Relaxed structures: Fm-3m SrF2(111) on Pnnm FeSe2(010)

7 cells of SrF2(111) on 6 of FeSe2(010), with [1-21] along [001]; the film is strained by +1.0% and +0.1% in the plane and −0.4% along its normal. The learned potential PET-MAD placed the film on the substrate, for up to three pairs of terminations. DFT then relaxed up to 6 Å on each side of the interface, with the rest of the substrate held and the rest of the film rigid, and the same atoms of each slab alone.

The interface (84 F, 48 Fe, 96 Se and 42 Sr atoms), relaxed in r2SCAN+rVV10:
270
Lattice="-7.1433 0 0 -3.5716 -14.3111 0 0 0 56" pbc="T T F"
Se -7.144 -10.567 7.049
Se -3.573 -10.567 7.049
Se -7.144 -5.796 7.049
Se -3.573 -5.796 7.049
Se -7.144 -1.026 7.049
Se -3.573 -1.026 7.049
Fe -8.931 -11.833 7.949
Fe -5.359 -11.833 7.949
Fe -5.359 -7.063 7.949
Fe -1.788 -7.063 7.949
Fe -5.359 -2.293 7.949
Fe -1.788 -2.293 7.949
Se -7.145 -13.291 8.526
Se -3.573 -13.291 8.526
Se -7.145 -8.521 8.526
Se -3.573 -8.521 8.526
Se -7.145 -3.75 8.526
Se -3.573 -3.75 8.526
Se -8.931 -10.896 9.958
Se -5.359 -10.896 9.958
Se -5.359 -6.125 9.958
Se -1.788 -6.125 9.958
Se -5.359 -1.355 9.958
Se -1.788 -1.355 9.958
Fe -7.145 -9.547 10.711
Fe -3.573 -9.547 10.711
Fe -7.145 -4.777 10.711
Fe -3.573 -4.777 10.711
Fe -3.573 -0.006 10.711
Fe -0.001 -0.006 10.711
Se -8.931 -12.944 11.459
Se -5.359 -12.944 11.459
Se -8.931 -8.174 11.459
Se -5.359 -8.174 11.459
Se -5.359 -3.403 11.459
Se -1.788 -3.403 11.459
Se -7.143 -10.559 12.828
Se -3.572 -10.559 12.828
Se -7.143 -5.788 12.828
Se -3.572 -5.788 12.828
Se -7.143 -1.018 12.828
Se -3.572 -1.018 12.828
Fe -8.929 -11.926 13.578
Fe -5.357 -11.926 13.578
Fe -5.357 -7.156 13.578
Fe -1.786 -7.156 13.578
Fe -5.357 -2.385 13.578
Fe -1.786 -2.385 13.578
Se -7.143 -13.293 14.328
Se -3.572 -13.293 14.328
Se -7.143 -8.523 14.328
Se -3.572 -8.523 14.328
Se -7.143 -3.752 14.328
Se -3.572 -3.752 14.328
Se -8.929 -10.908 15.7
Se -5.357 -10.908 15.7
Se -5.357 -6.137 15.7
Se -1.786 -6.137 15.7
Se -5.357 -1.367 15.7
Se -1.786 -1.367 15.7
Fe -7.143 -9.541 16.45
Fe -3.572 -9.541 16.45
Fe -7.143 -4.77 16.45
Fe -3.572 -4.77 16.45
Fe -3.572 0 16.45
Fe 0 0 16.45
Se -8.929 -12.944 17.2
Se -5.357 -12.944 17.2
Se -8.929 -8.174 17.2
Se -5.358 -8.174 17.2
Se -5.357 -3.403 17.2
Se -1.786 -3.403 17.2
Se -7.143 -10.559 18.572
Se -3.572 -10.559 18.572
Se -7.143 -5.788 18.572
Se -3.572 -5.788 18.572
Se -7.143 -1.018 18.572
Se -3.572 -1.018 18.572
Fe -8.929 -11.926 19.323
Fe -5.357 -11.926 19.323
Fe -5.357 -7.156 19.323
Fe -1.786 -7.156 19.323
Fe -5.357 -2.385 19.323
Fe -1.786 -2.385 19.323
Se -7.143 -13.293 20.073
Se -3.572 -13.293 20.073
Se -7.143 -8.523 20.073
Se -3.572 -8.523 20.073
Se -7.143 -3.752 20.073
Se -3.572 -3.752 20.073
Se -8.929 -10.908 21.445
Se -5.357 -10.908 21.445
Se -5.357 -6.137 21.445
Se -1.786 -6.137 21.445
Se -5.357 -1.367 21.445
Se -1.786 -1.367 21.445
Fe -7.143 -9.541 22.195
Fe -3.572 -9.541 22.195
Fe -7.143 -4.77 22.195
Fe -3.572 -4.77 22.195
Fe -3.572 0 22.195
Fe 0 0 22.195
Se -8.929 -12.944 22.945
Se -5.357 -12.944 22.945
Se -8.929 -8.174 22.945
Se -5.358 -8.174 22.945
Se -5.357 -3.403 22.945
Se -1.786 -3.403 22.945
Se -7.147 -10.575 24.313
Se -3.573 -10.566 24.321
Se -7.146 -5.801 24.307
Se -3.574 -5.795 24.321
Se -7.145 -1.022 24.316
Se -3.575 -1.029 24.316
Fe -8.938 -11.944 25.076
Fe -5.354 -11.941 25.071
Fe -5.354 -7.169 25.07
Fe -1.795 -7.169 25.07
Fe -5.353 -2.4 25.079
Fe -1.798 -2.4 25.071
Se -7.148 -13.302 25.812
Se -3.571 -13.307 25.813
Se -7.146 -8.528 25.785
Se -3.572 -8.54 25.833
Se -3.577 -3.775 25.842
Se -7.145 -3.747 25.783
Se -8.948 -10.931 27.242
Se -5.36 -10.914 27.221
Se -5.374 -6.128 27.209
Se -1.787 -6.14 27.214
Se -5.367 -1.367 27.221
Se -1.794 -1.376 27.207
Fe -7.148 -9.511 27.812
Fe -7.149 -4.723 27.803
Fe -7.146 -14.29 27.867
Fe -3.579 -14.302 27.88
Fe -3.588 -9.498 27.936
Fe -3.583 -4.774 27.946
Se -5.357 -12.937 28.642
Se -1.764 -3.44 28.644
Se -8.93 -12.968 28.708
Se -8.885 -8.213 28.653
Se -5.409 -8.159 28.652
Se -5.388 -3.418 28.707
F -7.273 -0.737 29.694
F -3.714 -10.084 29.913
F -3.621 -5.55 29.913
F -3.586 -1.001 30.606
F -7.212 -11.244 30.898
F -7.131 -7.084 31.378
Sr -5.638 -5.262 31.449
Sr -9.545 -11.338 31.482
Sr -6.05 -9.285 31.543
Sr -2.349 -7.175 31.497
Sr -5.89 -1.336 31.495
Sr -6.183 -13.323 31.577
Sr -2.264 -2.884 31.603
F -7.103 -3.398 31.655
F -8.548 -13.438 32.302
F -4.736 -11.391 32.307
F -8.535 -9.304 32.292
F -4.597 -7.412 32.296
F -4.524 -3.243 32.329
F -2.002 -5.107 32.429
F -1.136 -0.828 32.36
F -5.961 -5.261 33.897
F -6.058 -13.347 34.014
F -9.556 -11.353 33.984
F -6.003 -9.319 33.966
F -2.392 -7.289 34.042
F -5.941 -1.172 33.992
F -2.373 -3.03 34.084
Sr -8.39 -13.406 34.829
Sr -4.79 -11.343 34.817
Sr -8.374 -9.293 34.816
Sr -4.776 -7.26 34.811
Sr -8.372 -5.185 34.755
Sr -4.773 -3.189 34.811
Sr -1.185 -1.089 34.835
F -3.595 -13.385 35.629
F -7.166 -11.34 35.629
F -3.595 -9.296 35.629
F -7.166 -7.252 35.629
F -3.595 -5.207 35.629
F -7.166 -3.163 35.629
F -3.595 -1.118 35.629
F -8.366 -13.384 37.303
F -4.794 -11.339 37.303
F -8.366 -9.295 37.303
F -4.794 -7.25 37.303
F -8.366 -5.206 37.303
F -4.794 -3.161 37.303
F -1.222 -1.117 37.303
Sr -3.599 -13.384 38.126
Sr -7.17 -11.34 38.126
Sr -3.599 -9.295 38.126
Sr -7.17 -7.251 38.126
Sr -3.599 -5.206 38.126
Sr -7.17 -3.162 38.126
Sr -3.599 -1.117 38.126
F -5.976 -13.385 38.949
F -9.547 -11.34 38.949
F -5.976 -9.296 38.949
F -2.404 -7.252 38.949
F -5.976 -5.207 38.949
F -2.404 -3.163 38.949
F -5.976 -1.118 38.949
F -3.604 -13.384 40.622
F -7.175 -11.339 40.622
F -3.604 -9.295 40.622
F -7.175 -7.25 40.622
F -3.604 -5.206 40.622
F -7.175 -3.161 40.622
F -3.604 -1.117 40.622
Sr -5.98 -13.384 41.445
Sr -9.552 -11.34 41.445
Sr -5.98 -9.295 41.445
Sr -2.408 -7.251 41.445
Sr -5.98 -5.206 41.445
Sr -2.408 -3.162 41.445
Sr -5.98 -1.117 41.445
F -8.357 -13.385 42.268
F -4.785 -11.34 42.268
F -8.357 -9.296 42.268
F -4.785 -7.252 42.268
F -8.357 -5.207 42.268
F -4.785 -3.163 42.268
F -1.214 -1.118 42.268
F -5.985 -13.384 43.942
F -9.556 -11.339 43.942
F -5.985 -9.295 43.942
F -2.413 -7.25 43.942
F -5.985 -5.206 43.942
F -2.413 -3.161 43.942
F -5.985 -1.117 43.942
Sr -8.364 -13.384 44.766
Sr -4.793 -11.339 44.766
Sr -8.364 -9.295 44.766
Sr -4.793 -7.25 44.766
Sr -8.364 -5.206 44.766
Sr -4.793 -3.161 44.766
Sr -1.221 -1.117 44.766
F -3.595 -13.383 45.595
F -7.167 -11.339 45.595
F -3.595 -9.294 45.595
F -7.167 -7.25 45.595
F -3.595 -5.205 45.595
F -7.167 -3.161 45.595
F -3.595 -1.117 45.595
F -8.366 -13.383 47.238
F -4.794 -11.339 47.238
F -8.366 -9.294 47.238
F -4.794 -7.25 47.238
F -8.366 -5.206 47.238
F -4.794 -3.161 47.238
F -1.222 -1.117 47.238
Sr -3.6 -13.384 48.065
Sr -7.172 -11.339 48.065
Sr -3.6 -9.295 48.065
Sr -7.172 -7.25 48.065
Sr -3.6 -5.206 48.065
Sr -7.172 -3.161 48.065
Sr -3.6 -1.117 48.065
F -5.979 -13.381 48.867
F -9.55 -11.337 48.867
F -5.979 -9.292 48.867
F -2.407 -7.248 48.867
F -5.979 -5.203 48.867
F -2.407 -3.159 48.867
F -5.979 -1.115 48.867

The strained slab of Fm-3m SrF2(111) alone (84 F and 42 Sr atoms), relaxed in r2SCAN+rVV10:
126
Lattice="-7.1433 0 0 -3.5716 -14.3111 0 0 0 32" pbc="T T F"
F -3.636 -13.499 6.914
F -7.208 -11.455 6.914
F -3.636 -9.41 6.914
F -7.208 -7.366 6.914
F -3.636 -5.321 6.914
F -7.208 -3.277 6.914
F -3.636 -1.232 6.914
Sr -6.018 -13.498 7.72
Sr -9.589 -11.454 7.72
Sr -6.018 -9.409 7.72
Sr -2.446 -7.365 7.72
Sr -6.018 -5.32 7.72
Sr -2.446 -3.276 7.72
Sr -6.018 -1.231 7.72
F -8.395 -13.498 8.55
F -4.823 -11.454 8.55
F -8.395 -9.409 8.55
F -4.823 -7.365 8.55
F -8.395 -5.32 8.55
F -4.823 -3.276 8.55
F -1.252 -1.231 8.55
F -6.024 -13.497 10.189
F -9.596 -11.452 10.189
F -6.024 -9.408 10.189
F -2.453 -7.363 10.189
F -6.024 -5.319 10.189
F -2.453 -3.274 10.189
F -6.024 -1.23 10.189
Sr -8.402 -13.496 11.023
Sr -4.83 -11.451 11.023
Sr -8.402 -9.407 11.023
Sr -4.83 -7.363 11.023
Sr -8.402 -5.318 11.023
Sr -4.83 -3.274 11.023
Sr -1.259 -1.229 11.023
F -3.636 -13.496 11.848
F -7.208 -11.451 11.848
F -3.636 -9.407 11.848
F -7.208 -7.363 11.848
F -3.636 -5.318 11.848
F -7.208 -3.274 11.848
F -3.636 -1.229 11.848
F -8.407 -13.495 13.522
F -4.836 -11.45 13.522
F -8.407 -9.406 13.522
F -4.836 -7.361 13.522
F -8.407 -5.317 13.522
F -4.836 -3.272 13.522
F -1.264 -1.228 13.522
Sr -3.64 -13.495 14.345
Sr -7.212 -11.451 14.345
Sr -3.64 -9.406 14.345
Sr -7.212 -7.362 14.345
Sr -3.64 -5.317 14.345
Sr -7.212 -3.273 14.345
Sr -3.64 -1.228 14.345
F -6.017 -13.496 15.168
F -9.589 -11.451 15.168
F -6.017 -9.407 15.168
F -2.446 -7.363 15.168
F -6.017 -5.318 15.168
F -2.446 -3.274 15.168
F -6.017 -1.229 15.168
F -3.645 -13.495 16.841
F -7.217 -11.45 16.841
F -3.645 -9.406 16.841
F -7.217 -7.361 16.841
F -3.645 -5.317 16.841
F -7.217 -3.272 16.841
F -3.645 -1.228 16.841
Sr -6.022 -13.495 17.664
Sr -9.593 -11.451 17.664
Sr -6.021 -9.406 17.664
Sr -2.45 -7.362 17.664
Sr -6.021 -5.317 17.664
Sr -2.45 -3.273 17.664
Sr -6.021 -1.228 17.664
F -8.398 -13.496 18.487
F -4.827 -11.451 18.487
F -8.398 -9.407 18.487
F -4.827 -7.363 18.487
F -8.398 -5.318 18.487
F -4.827 -3.274 18.487
F -1.255 -1.229 18.487
F -6.026 -13.495 20.161
F -9.598 -11.45 20.161
F -6.026 -9.406 20.161
F -2.455 -7.361 20.161
F -6.026 -5.317 20.161
F -2.455 -3.272 20.161
F -6.026 -1.228 20.161
Sr -8.406 -13.495 20.985
Sr -4.834 -11.45 20.985
Sr -8.406 -9.406 20.985
Sr -4.834 -7.361 20.985
Sr -8.406 -5.317 20.985
Sr -4.834 -3.272 20.985
Sr -1.263 -1.228 20.985
F -3.637 -13.494 21.814
F -7.208 -11.45 21.814
F -3.637 -9.405 21.814
F -7.208 -7.361 21.814
F -3.637 -5.316 21.814
F -7.208 -3.272 21.814
F -3.637 -1.228 21.814
F -8.407 -13.494 23.457
F -4.835 -11.45 23.457
F -8.407 -9.405 23.457
F -4.835 -7.361 23.457
F -8.407 -5.317 23.457
F -4.835 -3.272 23.457
F -1.264 -1.228 23.457
Sr -3.642 -13.495 24.284
Sr -7.214 -11.45 24.284
Sr -3.642 -9.406 24.284
Sr -7.214 -7.361 24.284
Sr -3.642 -5.317 24.284
Sr -7.214 -3.272 24.284
Sr -3.642 -1.228 24.284
F -6.02 -13.492 25.086
F -9.592 -11.448 25.086
F -6.02 -9.403 25.086
F -2.449 -7.359 25.086
F -6.02 -5.314 25.086
F -2.449 -3.27 25.086
F -6.02 -1.226 25.086
